Relaxed structures from a DFT study of these cases:
- H in place of one Ir atom 0.3 Å below the Al/Ir-terminated IrAl(110) surface; H sits at the side of the vacancy
- H in place of one Ir atom 2.3 Å below the Al/Ir-terminated IrAl(110) surface; H sits at the side of the vacancy
- H in place of one Ir atom 4.4 Å below the Al/Ir-terminated IrAl(110) surface; H sits at the side of the vacancy

They can include metastable forms, forms that only their symmetry keeps from distorting, and reference structures, such as a clean host or a free molecule. Many lattices were held, and may come from another functional. Learned potentials proposed many of the starting structures, and made any amorphous part.

A slab (24 Al, 1 H and 23 Ir atoms), relaxed in rev-vdW-DF2 with the first 16 atoms held:
48
Lattice="7.3646 0 0 -2.4549 6.9434 0 0 0 24.1" pbc="T T F"
Al 3.682 0 5.5
Ir 6.137 0.868 5.5
Al 1.227 1.736 5.5
Ir 3.682 2.604 5.5
Al -1.227 3.472 5.5
Ir 1.227 4.34 5.5
Al 3.682 5.207 5.5
Ir -1.227 6.075 5.5
Al 0 0 7.626
Ir 2.455 0.868 7.626
Al 4.91 1.736 7.626
Ir 0 2.604 7.626
Al 2.455 3.472 7.626
Ir 4.91 4.34 7.626
Al 0 5.207 7.626
Ir 2.455 6.075 7.626
Al 1.221 1.742 9.742
Ir 3.687 2.611 9.748
Al -1.228 3.473 9.747
Al 3.686 5.206 9.745
Ir -1.231 6.069 9.748
Al 1.233 6.941 9.739
Ir 6.138 0.869 9.751
Ir 1.229 4.341 9.751
Ir 2.455 0.868 11.838
Al 4.908 1.744 11.885
Ir -0.003 2.611 11.876
Al 2.459 3.473 11.888
Ir 4.911 4.34 11.88
Al -0.006 5.209 11.886
Ir 2.463 6.074 11.863
Al -2.451 6.94 11.885
Ir 6.133 0.866 13.937
Ir 1.228 4.363 13.941
Al 3.693 0 13.997
Al 1.242 1.737 14.007
Ir 3.699 2.628 13.973
Ir -1.25 6.058 13.974
Al 3.731 5.172 14.131
Al 6.08 3.518 14.168
Ir 2.499 0.839 16.003
Ir 0.019 2.585 16.01
Ir 2.522 5.997 16.087
Al 0.02 0.04 16.17
Al 4.956 1.702 16.202
Al 2.428 3.444 16.184
Al 0.039 5.17 16.202
H 3.713 5.818 17.269

A slab (24 Al, 1 H and 23 Ir atoms), relaxed in rev-vdW-DF2 with the first 16 atoms held:
48
Lattice="7.3646 0 0 -2.4549 6.9434 0 0 0 24.1" pbc="T T F"
Al 3.682 0 5.5
Ir 6.137 0.868 5.5
Al 1.227 1.736 5.5
Ir 3.682 2.604 5.5
Al -1.227 3.472 5.5
Ir 1.227 4.34 5.5
Al 3.682 5.207 5.5
Ir -1.227 6.075 5.5
Al 0 0 7.626
Ir 2.455 0.868 7.626
Al 4.91 1.736 7.626
Ir 0 2.604 7.626
Al 2.455 3.472 7.626
Ir 4.91 4.34 7.626
Al 0 5.207 7.626
Ir 2.455 6.075 7.626
Al 1.22 1.738 9.742
Ir 3.687 2.609 9.747
Al 6.136 3.47 9.747
Al 3.685 5.204 9.746
Ir -1.232 6.067 9.749
Al 1.232 6.938 9.739
Ir 6.136 0.865 9.751
Ir 1.227 4.336 9.75
Ir 2.456 0.866 11.837
Al 4.907 1.739 11.887
Ir -0.007 2.603 11.875
Al 2.46 3.468 11.885
Ir 4.911 4.336 11.88
Al -0.007 5.205 11.885
Ir 2.46 6.066 11.862
Al 4.91 6.938 11.888
Ir 6.115 0.858 13.941
Ir 1.229 4.344 13.936
Al 1.229 1.722 14.005
Ir 3.692 2.628 13.975
Ir -1.243 6.051 13.971
Al 1.232 6.933 14.003
Al 3.736 5.17 14.132
Al 6.076 3.51 14.167
Ir 2.487 0.841 16.004
Ir 0.027 2.595 16.01
Ir 2.557 6.038 16.084
Al 0.016 0.031 16.19
Al 4.959 1.709 16.201
Al 2.426 3.447 16.173
Al 0.048 5.179 16.2
H 3.041 4.991 17.313

A slab (24 Al, 1 H and 23 Ir atoms), relaxed in rev-vdW-DF2 with the first 16 atoms held:
48
Lattice="7.3646 0 0 -2.4549 6.9434 0 0 0 24.1" pbc="T T F"
Al 3.682 0 5.5
Ir 6.137 0.868 5.5
Al 1.227 1.736 5.5
Ir 3.682 2.604 5.5
Al -1.227 3.472 5.5
Ir 1.227 4.34 5.5
Al 3.682 5.207 5.5
Ir -1.227 6.075 5.5
Al 0 0 7.626
Ir 2.455 0.868 7.626
Al 4.91 1.736 7.626
Ir 0 2.604 7.626
Al 2.455 3.472 7.626
Ir 4.91 4.34 7.626
Al 0 5.207 7.626
Ir 2.455 6.075 7.626
Al 1.224 1.741 9.74
Ir 3.688 2.612 9.749
Al 6.135 3.475 9.746
Al 3.684 5.208 9.747
Ir -1.232 6.07 9.748
Al 1.235 6.941 9.742
Ir 6.138 0.87 9.751
Ir 1.228 4.342 9.75
Ir 2.456 0.869 11.838
Al 4.911 1.741 11.889
Ir -0.003 2.613 11.862
Al 2.463 3.474 11.885
Ir 4.91 4.342 11.881
Al -0.004 5.211 11.885
Ir 2.463 6.076 11.874
Al -2.451 6.94 11.888
Ir 6.161 0.88 13.942
Ir 1.226 4.335 13.935
Al 3.684 0.012 14.005
Al 1.224 1.746 14.004
Ir 3.697 2.628 13.972
Ir -1.236 6.051 13.976
Al 6.08 3.511 14.132
Al 3.742 5.172 14.161
Ir 2.427 0.891 16.004
Ir 2.431 6.083 16.008
Ir -0.106 2.643 16.081
Al 7.318 0.028 16.201
Al 4.895 1.707 16.195
Al 2.407 3.499 16.199
Al 0.03 5.228 16.176
H -0.512 3.656 17.36

A slab (24 Al, 1 H and 23 Ir atoms), relaxed in rev-vdW-DF2 with the first 16 atoms held:
48
Lattice="7.3646 0 0 -2.4549 6.9434 0 0 0 24.1" pbc="T T F"
Al 3.682 0 5.5
Ir 6.137 0.868 5.5
Al 1.227 1.736 5.5
Ir 3.682 2.604 5.5
Al -1.227 3.472 5.5
Ir 1.227 4.34 5.5
Al 3.682 5.207 5.5
Ir -1.227 6.075 5.5
Al 0 0 7.626
Ir 2.455 0.868 7.626
Al 4.91 1.736 7.626
Ir 0 2.604 7.626
Al 2.455 3.472 7.626
Ir 4.91 4.34 7.626
Al 0 5.207 7.626
Ir 2.455 6.075 7.626
Al 1.221 1.734 9.741
Al -1.226 3.471 9.743
Al 3.682 5.214 9.741
Ir -1.228 6.076 9.722
Al 1.228 6.942 9.743
Ir 6.126 0.876 9.767
Ir 3.684 2.602 9.755
Ir 1.234 4.335 9.754
Ir 2.453 0.876 11.857
Ir -0.002 2.605 11.866
Al 2.496 3.443 11.916
Ir 4.902 4.339 11.857
Al -0.002 5.209 11.859
Ir 2.454 6.078 11.866
Al -2.448 6.939 11.875
Al 4.844 1.783 11.991
Ir 6.162 0.851 13.925
Ir 1.218 4.347 13.929
Ir -1.183 6.045 13.937
Al 3.684 0.13 14.028
Al 1.269 1.719 14.024
Al 6.016 3.427 14.028
Al 3.712 5.174 14.024
H 2.566 3.394 14.111
Ir 2.438 0.873 16.048
Ir -0.002 2.61 16.001
Ir 4.9 4.355 16.048
Ir 2.45 6.078 16.001
Al 7.339 0.019 16.201
Al 4.874 1.763 16.237
Al 0.014 5.199 16.206
Al 2.472 3.461 16.394

A slab (24 Al, 1 H and 23 Ir atoms), relaxed in rev-vdW-DF2 with the first 16 atoms held:
48
Lattice="7.3646 0 0 -2.4549 6.9434 0 0 0 24.1" pbc="T T F"
Al 3.682 0 5.5
Ir 6.137 0.868 5.5
Al 1.227 1.736 5.5
Ir 3.682 2.604 5.5
Al -1.227 3.472 5.5
Ir 1.227 4.34 5.5
Al 3.682 5.207 5.5
Ir -1.227 6.075 5.5
Al 0 0 7.626
Ir 2.455 0.868 7.626
Al 4.91 1.736 7.626
Ir 0 2.604 7.626
Al 2.455 3.472 7.626
Ir 4.91 4.34 7.626
Al 0 5.207 7.626
Ir 2.455 6.075 7.626
Al 1.224 1.738 9.738
Al -1.226 3.474 9.738
Al 3.685 5.209 9.738
Ir -1.226 6.077 9.72
Al 1.231 6.94 9.738
Ir 6.127 0.876 9.759
Ir 3.683 2.605 9.765
Ir 1.239 4.333 9.759
Ir 2.457 0.869 11.849
Al 0.001 0.005 11.864
Ir -0.005 2.612 11.854
Ir 4.914 4.345 11.862
Al 0.005 5.21 11.864
Ir 2.466 6.073 11.854
Al 4.857 1.776 11.982
Al 2.511 3.435 11.982
Ir 6.163 0.852 13.925
Ir 1.205 4.359 13.926
Ir -1.219 6.086 13.925
Al 3.709 0.061 13.976
Al 1.277 1.781 13.976
Al 6.027 3.43 14.019
Al 3.681 5.089 14.019
H 3.271 2.022 15.042
Ir 2.493 0.921 15.992
Ir 0.02 2.631 15.982
Ir 4.925 4.359 16.045
Ir 2.474 6.103 15.982
Al 0.014 0.029 16.211
Al 0.023 5.23 16.212
Al 4.964 1.754 16.314
Al 2.455 3.528 16.315

A slab (24 Al, 1 H and 23 Ir atoms), relaxed in rev-vdW-DF2 with the first 16 atoms held:
48
Lattice="7.3646 0 0 -2.4549 6.9434 0 0 0 24.1" pbc="T T F"
Al 3.682 0 5.5
Ir 6.137 0.868 5.5
Al 1.227 1.736 5.5
Ir 3.682 2.604 5.5
Al -1.227 3.472 5.5
Ir 1.227 4.34 5.5
Al 3.682 5.207 5.5
Ir -1.227 6.075 5.5
Al 0 0 7.626
Ir 2.455 0.868 7.626
Al 4.91 1.736 7.626
Ir 0 2.604 7.626
Al 2.455 3.472 7.626
Ir 4.91 4.34 7.626
Al 0 5.207 7.626
Ir 2.455 6.075 7.626
Ir 6.146 0.862 9.742
Ir 3.688 2.612 9.732
Al -1.225 3.469 9.732
Ir 1.218 4.346 9.742
Al 3.679 5.209 9.732
Ir -1.234 6.066 9.735
Al 3.632 0.039 9.831
Al 1.28 1.701 9.831
Al 4.875 1.701 11.831
Ir -0.015 2.614 11.842
Al 2.434 3.427 11.831
Ir 2.469 6.065 11.842
Al 0.12 0.041 11.872
Ir 4.902 4.329 11.855
Al -0.001 5.334 11.872
H 2.958 1.579 12.805
Ir 6.103 0.842 13.905
Ir 3.655 2.566 13.924
Ir 1.214 4.299 13.904
Ir -1.256 6.035 13.946
Al 1.173 1.688 13.994
Al 6.122 3.448 14.012
Al 3.666 5.185 14.012
Al 1.2 6.876 13.994
Ir 2.414 0.811 15.991
Ir -0.044 2.556 16.006
Ir 4.844 4.247 16.019
Ir 2.424 6.018 16.006
Al 4.88 1.659 16.266
Al 2.392 3.418 16.266
Al -0.033 5.155 16.257
Al 4.871 6.894 16.257

A slab (24 Al, 1 H and 23 Ir atoms), relaxed in rev-vdW-DF2 with the first 16 atoms held:
48
Lattice="7.3646 0 0 -2.4549 6.9434 0 0 0 24.1" pbc="T T F"
Al 3.682 0 5.5
Ir 6.137 0.868 5.5
Al 1.227 1.736 5.5
Ir 3.682 2.604 5.5
Al -1.227 3.472 5.5
Ir 1.227 4.34 5.5
Al 3.682 5.207 5.5
Ir -1.227 6.075 5.5
Al 0 0 7.626
Ir 2.455 0.868 7.626
Al 4.91 1.736 7.626
Ir 0 2.604 7.626
Al 2.455 3.472 7.626
Ir 4.91 4.34 7.626
Al 0 5.207 7.626
Ir 2.455 6.075 7.626
Ir 3.684 2.609 9.739
Al -1.226 3.47 9.73
Al 3.686 5.205 9.738
Ir -1.233 6.071 9.739
Al 3.632 0.035 9.834
Ir 6.136 0.868 9.757
Al 1.262 1.71 9.751
Ir 1.226 4.34 9.757
Ir -0.003 2.605 11.847
Ir 2.483 6.054 11.85
H 1.351 1.648 11.889
Al 4.769 1.68 11.881
Al 2.497 3.433 11.88
Ir 4.956 4.306 11.865
Al 0.005 5.357 11.881
Al -2.405 6.915 11.88
Al 3.644 0.025 13.943
Ir 6.135 0.871 13.911
Ir 1.222 4.338 13.911
Al 1.244 1.722 14.026
Ir 3.681 2.612 13.961
Al 6.129 3.475 14.044
Al 3.69 5.2 14.035
Ir -1.238 6.071 13.961
Ir 2.461 0.859 16.009
Ir -0.004 2.601 16.019
Ir 2.436 6.085 15.991
Ir 4.904 4.34 16.079
Al 7.347 0.009 16.259
Al 4.915 1.726 16.258
Al 2.436 3.48 16.259
Al 0.007 5.2 16.258
